Relaxed structures from a DFT study of an O vacancy near the interface of amorphous Al2O3 on amorphous InGa3Zn2O8

They can include metastable forms and reference structures, such as a clean host or a free molecule. Learned potentials proposed many of the starting structures, and made any amorphous part.

A reaction's end (Al52Ga30H2In10O157Zn20, charge +2), relaxed in r2SCAN:
271
Lattice="11 0 0 0 11 0 0 0 25.3497" pbc="T T T"
Ga 8.336 3.853 0.247
O 7.856 9.357 0.24
O 0.248 9.921 0.258
In 2.493 3.928 0.411
Zn 7.542 0.303 0.644
Zn 3.581 0.752 0.645
Ga 9.574 9.076 0.918
Ga 5.541 5.201 0.977
O 5.888 7.136 0.98
Ga 3.234 7.32 1.033
O 3.68 5.51 1.135
O 5.759 3.17 1.21
O 8.905 5.403 1.235
In 10.898 6.176 1.197
O 1.405 7.748 1.204
O 2.973 2.352 1.695
O 8.905 2.772 1.676
Zn 10.866 2.869 1.693
O 3.248 10.202 1.716
O 0.362 0.991 1.765
Zn 1.41 9.805 1.86
O 6.301 0.327 2.132
O 8.999 10.541 2.125
O 0.732 4.474 2.32
O 9.836 7.776 2.343
Ga 6.012 2.046 2.575
O 3.921 7.887 2.699
Zn 8.307 6.38 2.842
O 5.936 5.39 2.872
Ga 5.637 7.245 3.062
Ga 10.289 0.364 3.152
Zn 8.611 3.613 3.326
O 7.285 7.948 3.328
Ga 3.841 9.934 3.403
In 7.339 9.985 3.419
Ga 2.768 2.039 3.456
O 0.396 9.838 3.595
O 4.632 2.484 3.898
O 1.047 6.777 3.853
Ga 10.76 8.075 3.925
Zn 4.718 4.542 4.014
Ga 1.256 4.891 4.025
O 7.188 2.287 4.056
O 2.845 0.396 4.163
O 9.999 1.85 4.278
Zn 2.897 7.201 4.32
O 5.441 9.991 4.321
O 8.585 5.144 4.384
O 1.759 2.999 4.629
O 3.077 5.247 4.705
O 8.748 10.598 4.917
O 5.103 7.299 5.034
O 3.028 8.992 5.026
Zn 1.608 10.334 5.12
Ga 8.405 1.412 5.29
Ga 5.695 2.122 5.398
O 10.154 7.969 5.638
Zn 10.696 2.946 5.814
O 5.88 3.974 5.787
O 0.436 4.767 5.753
Ga 4.797 9.006 5.813
O 6.803 0.99 6.266
In 7.819 4.987 6.329
O 8.803 2.81 6.54
In 2.292 4.051 6.511
H 5.196 4.201 6.481
Zn 4.604 6.353 6.574
Zn 10.759 6.354 6.659
In 9.124 9.452 6.683
O 0.601 10.265 6.714
H 4.359 2.179 6.766
O 4.695 10.445 6.994
O 7.105 9.011 7.159
O 0.977 2.546 7.429
O 3.969 4.742 7.433
O 6.287 5.994 7.545
O 1.468 6.97 7.5
O 9.233 5.733 7.563
Zn 1.411 0.65 7.723
Ga 0.921 8.696 7.734
Ga 6.482 10.691 7.652
O 4.28 7.987 7.762
O 8.7 0.102 8.14
Ga 4.471 1.867 8.378
O 10.187 8.752 8.432
In 8.054 2.204 8.511
Ga 3.916 9.779 8.58
O 3.125 0.69 8.742
O 6.138 1.196 8.783
In 6.257 7.753 8.783
Ga 5.451 4.776 8.898
Zn 2.878 7 8.926
O 2.148 9.328 8.933
O 7.152 4.024 8.983
Ga 0.392 2.771 9.235
Zn 8.836 5.136 9.348
O 5.619 9.743 9.491
O 0.267 0.839 9.589
O 4.471 3.244 9.591
O 9.665 3.212 9.554
O 1.65 3.99 9.799
Ga 9.579 10.931 9.824
O 4.784 6.249 9.862
O 7.866 7.2 9.944
Ga 9.58 7.873 9.927
Zn 1.956 0.009 10.303
O 10.226 6.235 10.349
Zn 6.309 0.294 10.63
O 8.232 1.035 10.574
Ga 3.096 3.312 10.807
O 2.284 6.928 10.8
O 9.81 9.458 10.973
In 0.835 5.387 11.263
O 3.063 9.821 11.307
O 2.409 1.711 11.426
In 9.181 2.617 11.712
Ga 4.3 6.406 11.712
Zn 7.774 6.325 11.775
O 5.287 1.088 12.05
O 3.519 4.649 12.019
Ga 2.223 8.389 12.027
O 0.034 3.536 12.07
O 8.204 4.486 12.106
O 5.989 6.995 12.274
Zn 3.684 0.184 12.553
O 10.287 1.034 12.778
Ga 1.061 1.533 12.759
O 8.439 7.876 12.924
Ga 9.825 9.11 12.857
O 0.613 8.344 13.01
O 3.496 7.509 13.052
O 0.698 5.654 13.331
Ga 6.18 1.905 13.407
O 1.962 0.031 13.466
Ga 6.664 8.273 13.49
O 8.03 2.125 13.593
O 5.996 3.718 13.64
O 6.521 10.075 13.731
Al 7.838 4.122 13.811
Zn 4.112 4.159 13.768
Al 0.187 4.065 13.883
O 1.4 2.762 14.019
Al 0.719 7.081 14.311
O 9.704 10.032 14.437
Ga 9.445 0.945 14.572
O 9.536 4.025 14.567
O 7.504 5.643 14.753
Al 3.756 7.526 14.878
O 4.206 5.718 15.019
O 5.514 1.389 15.101
O 5.773 7.632 15.065
O 3.392 9.339 15.097
Al 2.021 10.49 15.127
O 2.1 6.843 15.319
O 10.331 7.303 15.329
Al 6.472 10.864 15.286
O 3.314 3.447 15.507
Al 5.89 5.803 15.606
Al 8.768 6.522 15.73
Al 1.52 2.516 15.805
O 0.843 4.303 15.812
O 8.064 0.392 15.888
O 10.561 1.915 15.851
Al 2.547 5.149 15.857
O 2.336 0.958 16.035
Al 9.966 9.018 15.964
O 0.703 9.676 16.026
O 8.281 8.248 16.08
Al 4.815 2.718 16.167
Al 9.841 3.574 16.366
O 5.859 4.141 16.459
O 5.766 9.83 16.499
Al 6.616 8.241 16.721
Al 4.1 9.398 16.738
O 8.15 2.883 16.945
O 9.031 5.195 16.912
O 4.098 7.673 16.993
O 6.735 6.399 17.153
Al 7.368 4.431 17.36
Al 8.036 1.222 17.462
O 2.644 5.311 17.603
O 4.381 1.969 17.661
O 2.96 10.217 17.675
O 1.624 2.591 17.751
Al 1.202 9.646 17.76
Al 2.757 1.047 17.915
Al 2.931 6.992 18.137
O 10.257 9.142 18.084
O 10.402 3.489 18.178
O 1.472 7.979 18.22
O 6.608 0.647 18.327
Al 1.283 4.348 18.364
O 6.917 8.571 18.448
O 9.434 0.827 18.474
Al 10.998 1.821 18.528
O 0.982 0.236 18.571
O 0.21 5.744 18.599
Al 9.544 5.079 18.94
Al 7.328 6.867 18.914
Al 10.833 7.458 18.94
O 7.583 4.809 19.077
O 9.076 6.89 19.056
Al 5.208 1.598 19.213
Al 9.522 10.257 19.341
Al 6.46 10.101 19.361
O 3.473 0.973 19.676
O 4.827 9.379 19.691
O 3.534 6.824 19.771
O 6.013 2.965 20.133
O 1.982 4.252 20.078
O 6.05 6.486 20.094
O 0.556 1.916 20.238
O 8.026 10.071 20.236
Al 1.077 0.165 20.465
Al 6.229 4.747 20.527
O 5.795 0.509 20.629
O 2.208 9.758 20.608
O 9.852 4.723 20.667
O 0.26 7.529 20.665
Al 4.985 7.855 20.662
Al 3.877 10.519 20.681
Al 3.015 5.525 20.825
O 10.524 10.341 20.757
Al 1.383 3.039 21.249
O 4.454 4.682 21.448
Al 6.629 1.875 21.476
Al 0.107 5.856 21.507
Al 1.808 8.16 21.531
O 6.297 8.579 21.716
O 1.852 6.254 21.924
O 3.668 8.14 21.928
Al 7.671 9.572 21.905
O 8.314 2.365 21.977
O 7.255 4.909 22.045
Al 8.95 4.24 22.151
O 1.089 0.42 22.267
O 2.771 2.462 22.253
O 0.463 3.966 22.396
O 4.002 10.919 22.505
Al 10.702 10.194 22.571
Al 4.195 3.426 22.673
O 9.176 9.071 22.714
O 5.694 2.503 22.85
O 9.863 6.044 22.761
O 7.177 0.086 22.89
Al 2.564 0.833 23.037
O 0.886 8.843 23.031
Al 8.502 1.354 23.444
Al 6.646 5.76 23.482
Al 9.31 7.485 23.525
Al 4.269 7.92 23.539
Al 5.455 10.769 23.558
O 5.093 6.422 23.696
O 10.016 0.498 23.865
O 9.296 3.814 23.967
Al 0.061 3.993 24.068
O 7.666 7.096 24.056
O 5.425 9.13 24.26
O 4.082 3.5 24.44
O 2.13 0.606 24.696
Al 5.755 2.615 24.749
O 2.913 8.036 24.676
O 6.679 4.545 24.846
Al 1.082 8.415 24.768
O 5.173 0.884 24.9
O 7.589 1.934 24.866
O 0.958 5.194 24.99
O 10.308 7.707 24.986
O 0.507 2.631 25.114
Al 6.662 8.149 25.102
Al 0.413 0.783 25.206

A reaction's end (Al52Ga30H2In10O157Zn20, charge +2), relaxed in r2SCAN:
271
Lattice="11 0 0 0 11 0 0 0 25.3497" pbc="T T T"
Ga 8.322 3.857 0.241
O 7.832 9.352 0.244
O 0.264 9.889 0.287
In 2.489 3.884 0.428
Zn 7.497 0.288 0.679
Zn 3.576 0.695 0.687
O 5.625 7.179 0.834
Ga 9.559 9.073 0.922
Ga 5.513 5.229 0.983
Ga 3.379 7.312 1.033
O 5.766 3.183 1.222
O 8.893 5.404 1.233
O 3.651 5.452 1.19
In 10.919 6.169 1.233
O 1.468 7.697 1.208
O 0.353 0.992 1.737
O 2.985 2.318 1.743
O 8.912 2.782 1.67
Zn 10.87 2.863 1.693
O 3.257 10.175 1.809
Zn 1.44 9.644 1.885
O 6.246 0.316 2.187
O 8.953 10.519 2.156
O 9.82 7.768 2.334
O 0.704 4.458 2.382
Ga 5.979 2.048 2.581
Zn 8.265 6.423 2.799
O 3.873 7.845 2.807
O 5.922 5.464 2.864
Ga 10.306 0.333 3.094
O 7.206 7.974 3.2
Zn 8.605 3.728 3.252
Ga 5.559 7.265 3.315
Ga 2.781 2.031 3.514
Ga 3.826 9.918 3.516
In 7.263 9.991 3.49
O 0.364 9.794 3.58
O 4.651 2.52 3.929
O 0.958 6.76 3.913
O 7.243 2.338 4.008
Zn 4.668 4.566 3.952
Ga 10.662 8.059 3.966
Ga 1.226 4.881 4.091
O 2.834 0.395 4.243
O 10.071 1.756 4.279
O 8.609 5.219 4.349
Zn 2.786 7.201 4.395
O 5.394 9.867 4.468
O 1.769 2.996 4.694
O 3.06 5.252 4.77
O 8.589 10.624 4.997
O 2.934 8.976 5.116
Zn 1.528 10.356 5.12
Ga 8.445 1.452 5.244
O 5.082 7.279 5.19
Ga 5.866 2.462 5.365
O 9.929 7.918 5.615
O 5.857 4.229 5.738
Zn 10.787 2.882 5.774
O 0.44 4.751 5.835
Ga 4.607 8.932 6.036
In 7.817 5.026 6.294
O 6.783 1.261 6.366
O 8.873 2.867 6.447
Zn 4.797 5.901 6.422
In 2.284 4.057 6.616
O 0.372 10.185 6.59
Zn 10.715 6.39 6.657
In 9.156 9.537 6.744
H 4.043 1.505 6.751
H 4.074 2.266 6.813
O 4.596 10.515 7.081
O 7.135 9.231 7.34
O 0.999 2.45 7.478
O 1.445 7.02 7.465
Ga 6.334 10.866 7.543
O 9.217 5.701 7.585
O 6.302 6.041 7.66
Ga 0.945 8.719 7.743
Zn 1.114 0.521 7.777
O 3.72 4.965 7.759
O 4.209 8.134 7.894
O 9.09 0.279 8.157
In 8.139 2.207 8.376
O 10.21 8.706 8.443
O 2.035 9.907 8.601
Zn 2.973 6.718 8.784
In 6.211 7.823 8.813
Ga 3.94 9.894 8.807
Ga 5.474 4.799 8.941
O 6.44 1.067 8.985
O 7.143 3.958 8.974
O 3.621 0.733 9.282
Ga 0.391 2.806 9.251
Zn 8.773 5.087 9.347
O 9.642 3.168 9.58
O 0.344 0.945 9.748
O 1.614 4.076 9.77
O 5.594 9.61 9.807
O 4.603 3.396 9.944
O 4.799 6.279 9.943
Ga 9.567 7.873 9.924
Ga 9.713 10.94 9.889
Ga 5.005 1.637 9.959
O 7.822 7.346 10
Zn 2.046 0.22 10.35
O 10.038 6.193 10.446
O 2.023 7.026 10.585
O 8.374 0.804 10.841
Zn 6.755 10.75 10.832
Ga 3.01 3.511 10.863
O 9.958 9.425 10.985
O 3 9.785 11.192
In 0.753 5.461 11.257
O 2.515 1.864 11.543
In 9.224 2.585 11.733
O 5.373 1.059 11.814
Zn 7.92 6.334 11.755
Ga 4.463 6.41 11.775
Ga 2.184 8.329 11.906
O 0.067 3.558 12.059
O 8.23 4.459 12.092
O 3.402 4.823 12.1
O 6.118 6.918 12.367
Zn 3.755 0.048 12.482
Ga 1.141 1.568 12.804
O 10.366 1.077 12.87
O 3.535 7.557 12.95
O 8.515 7.906 12.942
Ga 9.903 9.139 12.865
O 0.669 8.376 13.044
Ga 6.176 1.935 13.291
O 0.616 5.698 13.335
O 2.065 0.054 13.445
O 5.961 3.732 13.531
Ga 6.751 8.26 13.506
O 8.008 2.132 13.566
O 6.499 10.094 13.61
Al 7.842 4.118 13.788
Zn 4.081 4.173 13.765
Al 0.179 4.088 13.875
O 1.406 2.814 14.054
Al 0.72 7.108 14.328
O 9.72 10.042 14.457
Ga 9.489 0.955 14.602
O 9.537 3.986 14.567
O 7.527 5.643 14.734
Al 3.779 7.545 14.801
O 5.481 1.39 14.968
O 4.233 5.748 14.991
O 5.795 7.656 15.045
O 3.427 9.342 15.067
Al 2.06 10.502 15.113
Al 6.476 10.884 15.199
O 2.139 6.858 15.274
O 10.353 7.311 15.375
O 3.329 3.478 15.511
Al 5.912 5.819 15.582
Al 8.774 6.532 15.739
O 8.046 0.425 15.845
Al 1.527 2.545 15.827
O 0.852 4.335 15.842
O 10.585 1.919 15.898
Al 2.563 5.176 15.859
O 2.351 0.981 16.017
Al 9.987 9.025 15.987
O 0.738 9.685 16.009
Al 4.829 2.715 16.12
O 8.281 8.263 16.058
Al 9.849 3.578 16.375
O 5.89 4.134 16.396
O 5.791 9.856 16.431
Al 6.619 8.258 16.71
Al 4.131 9.406 16.713
O 9.037 5.193 16.902
O 8.159 2.879 16.956
O 4.142 7.693 17.007
O 6.75 6.403 17.129
Al 7.375 4.429 17.346
Al 8.039 1.212 17.45
O 4.427 1.96 17.619
O 2.662 5.339 17.603
O 2.985 10.233 17.638
Al 1.233 9.66 17.745
O 1.65 2.605 17.753
Al 2.786 1.06 17.9
Al 2.962 7.016 18.142
O 10.265 9.15 18.053
O 10.415 3.496 18.181
O 1.493 7.994 18.213
O 6.621 0.627 18.32
Al 1.289 4.367 18.349
O 6.913 8.576 18.434
O 9.445 0.819 18.454
Al 0.01 1.823 18.512
O 0.999 0.242 18.562
O 0.211 5.759 18.575
Al 9.55 5.09 18.935
Al 7.329 6.869 18.905
Al 10.846 7.466 18.926
O 9.08 6.904 19.038
O 7.587 4.819 19.061
Al 5.238 1.594 19.195
Al 9.532 10.256 19.331
Al 6.466 10.094 19.377
O 3.506 0.984 19.647
O 4.823 9.383 19.678
O 3.537 6.829 19.781
O 6.043 2.956 20.123
O 1.964 4.265 20.073
O 6.048 6.481 20.079
O 0.556 1.916 20.231
O 8.041 10.07 20.23
Al 1.069 0.171 20.467
Al 6.231 4.743 20.523
O 5.812 0.505 20.624
O 2.208 9.778 20.596
O 9.855 4.739 20.661
O 0.27 7.536 20.653
Al 4.986 7.858 20.657
Al 3.882 10.528 20.671
Al 3.014 5.522 20.825
O 10.527 10.332 20.754
Al 1.368 3.051 21.246
O 4.448 4.647 21.413
Al 6.643 1.87 21.48
Al 0.103 5.872 21.512
Al 1.813 8.172 21.527
O 6.316 8.584 21.673
O 1.854 6.26 21.927
O 3.663 8.18 21.91
Al 7.681 9.575 21.902
O 8.325 2.362 21.992
O 7.262 4.901 22.039
Al 8.964 4.243 22.153
O 1.08 0.419 22.273
O 2.752 2.47 22.255
O 0.441 3.968 22.399
O 4.001 10.95 22.49
Al 10.704 10.182 22.58
Al 4.191 3.419 22.669
O 9.175 9.064 22.724
O 9.848 6.051 22.759
O 7.181 0.091 22.885
O 5.69 2.488 22.852
Al 2.557 0.838 23.042
O 0.894 8.836 23.039
Al 8.507 1.349 23.464
Al 6.636 5.76 23.467
O 5.066 6.396 23.547
Al 9.294 7.479 23.55
Al 4.263 7.912 23.514
Al 5.449 10.793 23.545
O 10.018 0.481 23.885
O 9.298 3.808 23.976
Al 0.064 3.978 24.08
O 7.641 7.097 24.079
O 5.42 9.142 24.202
O 4.075 3.483 24.441
O 2.148 0.578 24.706
O 2.935 8.021 24.678
Al 5.742 2.611 24.761
Al 1.103 8.38 24.778
O 5.171 0.872 24.924
O 7.577 1.925 24.883
O 6.66 4.562 24.85
O 0.949 5.17 25.022
O 10.312 7.693 24.998
O 0.538 2.612 25.107
Al 6.616 8.17 25.094
Al 0.43 0.752 25.22

A reaction's end (Al52Ga30H2In10O157Zn20, charge +2), relaxed in HSE06:
271
Lattice="11 0 0 0 11 0 0 0 25.3497" pbc="T T T"
Ga 8.352 3.913 0.211
O 7.835 9.359 0.244
O 0.261 9.898 0.294
In 2.524 3.899 0.399
Zn 7.426 0.281 0.676
Zn 3.577 0.68 0.672
O 5.602 7.192 0.75
Ga 9.56 9.089 0.933
Ga 5.53 5.24 0.968
Ga 3.422 7.328 1.009
O 3.671 5.463 1.148
O 5.775 3.179 1.223
O 8.904 5.469 1.177
In 10.937 6.181 1.203
O 1.493 7.703 1.183
O 8.991 2.848 1.591
Zn 10.931 2.894 1.65
O 0.345 1.006 1.73
O 2.959 2.315 1.693
O 3.254 10.184 1.833
Zn 1.438 9.645 1.894
O 6.231 0.329 2.22
O 8.954 10.51 2.194
O 9.857 7.78 2.326
O 0.713 4.504 2.369
Ga 6.011 2.079 2.639
O 5.949 5.512 2.827
Zn 8.286 6.458 2.774
O 3.905 7.85 2.795
Ga 10.304 0.365 3.095
Zn 8.585 3.735 3.195
O 7.202 8.002 3.187
Ga 5.57 7.282 3.358
Ga 2.794 2.021 3.464
Ga 3.833 9.927 3.534
In 7.248 10.01 3.503
O 0.368 9.819 3.602
O 7.294 2.429 3.91
O 4.632 2.524 3.907
Zn 4.755 4.543 3.923
O 0.993 6.771 3.934
Ga 10.701 8.065 3.956
Ga 1.274 4.886 4.076
O 2.855 0.405 4.248
O 10.022 1.706 4.35
O 8.647 5.238 4.302
Zn 2.829 7.179 4.378
O 5.384 9.832 4.51
O 1.739 2.975 4.607
O 3.109 5.21 4.73
O 2.925 8.966 5.124
O 8.463 10.647 5.09
Ga 8.267 1.509 5.184
O 5.067 7.263 5.209
Zn 1.552 10.379 5.15
O 9.925 7.885 5.584
Ga 5.327 2.447 5.678
Zn 10.683 2.989 5.721
O 5.858 4.219 5.691
O 0.534 4.737 5.835
Ga 4.566 8.908 6.056
O 6.607 1.274 6.24
In 7.798 4.991 6.189
O 8.779 2.867 6.439
Zn 4.798 5.845 6.421
In 2.386 3.852 6.519
H 3.938 2.396 6.564
Zn 10.753 6.356 6.649
O 0.367 10.152 6.605
In 9.122 9.443 6.693
O 4.566 10.44 7.202
O 7.167 9.268 7.437
Ga 6.314 10.889 7.449
O 0.848 2.486 7.511
O 9.202 5.634 7.496
O 1.397 7.072 7.517
Zn 0.147 0.686 7.665
O 6.316 5.999 7.662
O 3.676 4.938 7.76
Ga 0.951 8.777 7.808
O 4.264 8.038 7.899
O 9.216 0.381 8.185
H 3.673 0.966 8.343
In 8.122 2.286 8.363
O 10.179 8.751 8.453
Zn 2.925 6.635 8.744
O 2.13 9.782 8.734
In 6.241 7.787 8.821
O 6.476 1.094 8.864
Ga 5.445 4.79 8.934
Ga 3.987 9.68 8.907
O 7.106 3.953 9.101
O 3.72 0.763 9.288
Ga 0.363 2.837 9.305
Zn 8.735 5.149 9.283
O 9.603 3.165 9.625
O 0.251 0.957 9.825
O 1.615 4.054 9.836
O 4.592 3.334 9.923
O 4.808 6.25 9.949
Ga 9.587 7.87 9.924
O 5.588 9.544 9.95
Ga 5.223 1.649 10.015
O 7.861 7.254 9.963
Ga 9.588 10.977 10.015
Zn 1.929 0.1 10.204
O 10.101 6.192 10.391
O 2.092 6.986 10.645
O 8.21 0.755 10.937
Ga 3.024 3.447 10.869
O 9.9 9.417 11.016
O 2.977 9.827 11.23
In 0.763 5.45 11.273
Zn 6.647 10.511 11.364
O 2.472 1.79 11.498
In 9.167 2.588 11.74
Zn 7.892 6.303 11.742
O 5.336 1.108 11.85
Ga 4.427 6.387 11.757
Ga 2.214 8.33 11.928
O 0.05 3.51 12.077
O 8.237 4.461 12.129
O 3.42 4.767 12.095
O 6.097 6.894 12.345
Zn 3.583 0.205 12.451
Ga 1.059 1.598 12.768
O 10.295 1.076 12.868
O 8.51 7.873 12.937
Ga 9.906 9.094 12.892
O 3.542 7.532 12.972
O 0.667 8.341 13.039
Ga 6.156 2.012 13.308
O 0.601 5.671 13.334
O 1.95 0.075 13.469
Ga 6.757 8.165 13.518
O 6.55 10.054 13.48
O 7.974 2.163 13.576
O 5.953 3.788 13.567
Al 7.854 4.127 13.816
Zn 4.065 4.199 13.788
Al 0.176 4.068 13.894
O 1.413 2.801 14.045
Al 0.711 7.079 14.327
O 9.726 10.016 14.47
Ga 9.5 0.934 14.61
O 9.537 3.98 14.589
O 7.532 5.65 14.75
Al 3.763 7.535 14.829
O 5.465 1.368 14.934
O 4.23 5.746 15.03
O 5.802 7.641 15.044
O 3.411 9.345 15.05
Al 2.039 10.503 15.118
Al 6.482 10.87 15.119
O 2.126 6.834 15.27
O 10.347 7.292 15.377
O 3.332 3.469 15.515
Al 5.915 5.799 15.598
O 8.027 0.425 15.8
Al 1.532 2.535 15.822
O 0.859 4.32 15.831
Al 8.771 6.52 15.771
O 10.586 1.908 15.885
Al 2.556 5.163 15.872
O 2.356 0.978 16.02
Al 10.003 9.002 16.002
O 0.739 9.671 16.02
Al 4.826 2.701 16.124
O 8.289 8.254 16.065
O 5.8 9.84 16.349
Al 9.843 3.554 16.386
O 5.899 4.112 16.402
Al 6.626 8.252 16.707
Al 4.135 9.416 16.686
O 9.03 5.168 16.912
O 8.159 2.852 16.96
O 4.122 7.699 16.971
O 6.751 6.395 17.128
Al 8.027 1.18 17.435
Al 7.38 4.4 17.358
O 4.436 1.939 17.616
O 2.654 5.336 17.607
O 2.987 10.226 17.62
O 1.651 2.598 17.746
Al 1.243 9.649 17.75
Al 2.789 1.05 17.899
O 10.272 9.134 18.048
Al 2.963 7.015 18.134
O 10.42 3.484 18.177
O 1.494 7.983 18.216
O 6.62 0.591 18.307
O 9.456 0.802 18.413
Al 1.285 4.359 18.354
O 6.893 8.56 18.428
Al 0.018 1.813 18.503
O 1.004 0.234 18.555
O 0.204 5.748 18.567
Al 9.547 5.085 18.938
Al 7.324 6.854 18.907
Al 10.848 7.452 18.931
O 9.077 6.895 19.023
O 7.586 4.808 19.061
Al 5.248 1.564 19.194
Al 9.551 10.257 19.315
Al 6.463 10.067 19.406
O 3.513 0.966 19.637
O 4.801 9.376 19.641
O 3.555 6.815 19.761
O 6.055 2.932 20.117
O 1.971 4.263 20.065
O 6.051 6.463 20.08
O 0.57 1.915 20.216
O 8.065 10.076 20.202
Al 1.073 0.169 20.46
Al 6.225 4.722 20.527
O 5.823 0.485 20.612
Al 4.988 7.855 20.63
O 2.196 9.77 20.58
O 9.857 4.734 20.659
O 0.269 7.521 20.651
O 10.533 10.335 20.742
Al 3.87 10.503 20.66
Al 3.027 5.517 20.815
Al 1.383 3.046 21.236
O 4.45 4.618 21.393
Al 6.66 1.845 21.478
Al 0.117 5.855 21.517
Al 1.81 8.17 21.522
O 6.333 8.63 21.576
O 1.872 6.268 21.908
O 3.67 8.2 21.882
Al 7.702 9.591 21.877
O 8.334 2.362 21.98
O 7.263 4.892 22.033
Al 8.959 4.239 22.143
O 2.757 2.462 22.249
O 1.084 0.423 22.255
O 0.472 3.988 22.378
O 4.001 10.953 22.468
Al 10.709 10.19 22.573
Al 4.209 3.393 22.655
O 9.183 9.069 22.705
O 7.194 0.106 22.848
O 5.697 2.456 22.844
O 9.857 6.052 22.753
Al 2.557 0.83 23.031
O 0.898 8.843 23.031
Al 6.641 5.771 23.45
Al 8.519 1.365 23.463
O 5.078 6.415 23.457
Al 9.313 7.488 23.538
Al 4.271 7.926 23.488
Al 5.46 10.816 23.507
O 10.027 0.482 23.866
O 9.317 3.792 23.944
O 7.647 7.117 24.039
Al 0.084 3.963 24.057
O 5.45 9.155 24.136
O 4.098 3.476 24.42
O 2.15 0.545 24.687
O 2.954 8.042 24.659
Al 5.758 2.599 24.771
O 6.673 4.583 24.84
Al 1.115 8.4 24.776
O 5.186 0.853 24.916
O 7.574 1.915 24.87
O 0.958 5.146 25.011
O 10.325 7.712 24.985
O 0.569 2.596 25.064
Al 6.627 8.187 25.057
Al 0.437 0.751 25.214
